Relaxed surfaces of Mn3Rh2Ir2 (I4/mmm)

Miller indices refer to the conventional cell with roughly a = 2.7 Å, c = 25.7 Å. A slab's termination, or an adsorbate's site, needn't be the most stable one. Unless it was free, the lattice is the bulk crystal's, which may come from another functional.

A (001) slab (4 Ir, 6 Mn and 4 Rh atoms), relaxed in r2SCAN:
14
Lattice="3.8605 0 0 0 3.8643 0 0 0 25.1958" pbc="T T F"
Rh 0 0 7.265
Rh 1.93 1.932 7.265
Mn 1.93 0 8.968
Mn 0 1.932 8.968
Ir 0 0 10.792
Ir 1.93 1.932 10.792
Mn 1.93 0 12.598
Mn 0 1.932 12.598
Ir 0 0 14.404
Ir 1.93 1.932 14.404
Mn 1.93 0 16.228
Mn 0 1.932 16.228
Rh 0 0 17.931
Rh 1.93 1.932 17.931

A (001) slab with N added as an adsorbate (16 Ir, 24 Mn, 1 N and 16 Rh atoms, net moment 0.7 μB), relaxed in r2SCAN with the first 32 atoms held:
57
Lattice="0 7.7285 0 -7.7211 -3.8643 0 0 0 25.1958" pbc="T T F"
Rh -5.791 -1.932 6.015
Rh -3.861 0 6.015
Rh 0 0 6.015
Rh -5.791 1.932 6.015
Rh -1.93 1.932 6.015
Rh -3.861 3.864 6.015
Rh 0 3.864 6.015
Rh -1.93 5.796 6.015
Mn -3.861 -1.932 7.718
Mn -5.791 0 7.718
Mn -1.93 0 7.718
Mn -3.861 1.932 7.718
Mn 0 1.932 7.718
Mn -5.791 3.864 7.718
Mn -1.93 3.864 7.718
Mn 0 5.796 7.718
Ir -5.791 -1.932 9.542
Ir -3.861 0 9.542
Ir 0 0 9.542
Ir -5.791 1.932 9.542
Ir -1.93 1.932 9.542
Ir -3.861 3.864 9.542
Ir 0 3.864 9.542
Ir -1.93 5.796 9.542
Mn -3.861 -1.932 11.348
Mn -5.791 0 11.348
Mn -1.93 0 11.348
Mn -3.861 1.932 11.348
Mn 0 1.932 11.348
Mn -5.791 3.864 11.348
Mn -1.93 3.864 11.348
Mn 0 5.796 11.348
Ir -5.791 -1.932 13.144
Ir -5.791 1.932 13.144
Ir -3.858 3.864 13.141
Ir -0.002 3.864 13.141
Ir -3.854 0 13.168
Ir -0.006 0 13.168
Ir -1.93 1.925 13.164
Ir -1.93 5.804 13.164
Mn -7.7 -1.91 14.995
Mn -5.792 0 14.968
Mn -1.93 0 15.001
Mn -7.7 1.91 14.995
Mn -3.881 1.954 14.995
Mn -5.79 3.864 14.968
Mn -1.93 3.864 14.967
Mn -3.881 5.775 14.995
Rh -5.791 -1.932 16.706
Rh -7.704 0 16.703
Rh -5.791 1.932 16.706
Rh -3.877 3.864 16.703
Rh -3.939 0 16.777
Rh -1.93 2.024 16.782
Rh -7.643 3.864 16.777
Rh -1.93 5.705 16.782
N -1.93 0 16.949

A (001) slab with O added as an adsorbate (16 Ir, 24 Mn, 1 O and 16 Rh atoms, net moment 0.4 μB), relaxed in r2SCAN with the first 32 atoms held:
57
Lattice="0 7.7285 0 -7.7211 -3.8643 0 0 0 25.1958" pbc="T T F"
Rh -5.791 -1.932 6.015
Rh -3.861 0 6.015
Rh 0 0 6.015
Rh -5.791 1.932 6.015
Rh -1.93 1.932 6.015
Rh -3.861 3.864 6.015
Rh 0 3.864 6.015
Rh -1.93 5.796 6.015
Mn -3.861 -1.932 7.718
Mn -5.791 0 7.718
Mn -1.93 0 7.718
Mn -3.861 1.932 7.718
Mn 0 1.932 7.718
Mn -5.791 3.864 7.718
Mn -1.93 3.864 7.718
Mn 0 5.796 7.718
Ir -5.791 -1.932 9.542
Ir -3.861 0 9.542
Ir 0 0 9.542
Ir -5.791 1.932 9.542
Ir -1.93 1.932 9.542
Ir -3.861 3.864 9.542
Ir 0 3.864 9.542
Ir -1.93 5.796 9.542
Mn -3.861 -1.932 11.348
Mn -5.791 0 11.348
Mn -1.93 0 11.348
Mn -3.861 1.932 11.348
Mn 0 1.932 11.348
Mn -5.791 3.864 11.348
Mn -1.93 3.864 11.348
Mn 0 5.796 11.348
Ir -5.788 1.932 13.146
Ir -1.934 1.932 13.146
Ir -5.792 -1.932 13.162
Ir -3.861 -0.004 13.157
Ir 0 0 13.152
Ir -3.861 3.868 13.157
Ir 0 3.864 13.152
Ir -1.929 5.796 13.162
Mn -3.861 -1.932 14.96
Mn -5.8 0.006 14.989
Mn -1.921 0.006 14.989
Mn -7.709 1.932 14.985
Mn -3.861 1.932 14.962
Mn -0.012 1.932 14.985
Mn -5.8 3.859 14.989
Mn -1.921 3.859 14.989
Rh 0 0 16.681
Rh -5.751 1.932 16.678
Rh -1.97 1.932 16.678
Rh 0 3.864 16.681
Rh -5.799 -1.932 16.752
Rh -3.861 0.023 16.761
Rh -3.861 3.842 16.761
Rh -1.922 5.796 16.752
O -3.861 -1.932 17.566

A (001) slab (16 Ir, 24 Mn and 16 Rh atoms), relaxed in r2SCAN with the first 32 atoms held:
56
Lattice="0 7.7285 0 -7.7211 -3.8643 0 0 0 25.1958" pbc="T T F"
Rh -5.791 -1.932 6.015
Rh -3.861 0 6.015
Rh 0 0 6.015
Rh -5.791 1.932 6.015
Rh -1.93 1.932 6.015
Rh -3.861 3.864 6.015
Rh 0 3.864 6.015
Rh -1.93 5.796 6.015
Mn -3.861 -1.932 7.718
Mn -5.791 0 7.718
Mn -1.93 0 7.718
Mn -3.861 1.932 7.718
Mn 0 1.932 7.718
Mn -5.791 3.864 7.718
Mn -1.93 3.864 7.718
Mn 0 5.796 7.718
Ir -5.791 -1.932 9.542
Ir -3.861 0 9.542
Ir 0 0 9.542
Ir -5.791 1.932 9.542
Ir -1.93 1.932 9.542
Ir -3.861 3.864 9.542
Ir 0 3.864 9.542
Ir -1.93 5.796 9.542
Mn -3.861 -1.932 11.348
Mn -5.791 0 11.348
Mn -1.93 0 11.348
Mn -3.861 1.932 11.348
Mn 0 1.932 11.348
Mn -5.791 3.864 11.348
Mn -1.93 3.864 11.348
Mn 0 5.796 11.348
Ir -5.791 -1.932 13.158
Ir -3.861 -0.001 13.158
Ir 0 0 13.157
Ir -5.791 1.932 13.157
Ir -1.93 1.932 13.157
Ir -3.861 3.865 13.158
Ir 0 3.864 13.157
Ir -1.931 5.796 13.158
Mn -3.861 -1.932 14.984
Mn -5.791 0 14.984
Mn -1.93 0 14.984
Mn -3.861 1.932 14.984
Mn 0 1.932 14.984
Mn -5.791 3.864 14.984
Mn -1.93 3.864 14.984
Mn 0 5.796 14.984
Rh -5.79 -1.932 16.683
Rh -3.861 -0.001 16.683
Rh 0 0 16.683
Rh -5.79 1.932 16.683
Rh -1.931 1.932 16.683
Rh -3.861 3.865 16.683
Rh 0 3.864 16.683
Rh -1.931 5.796 16.683
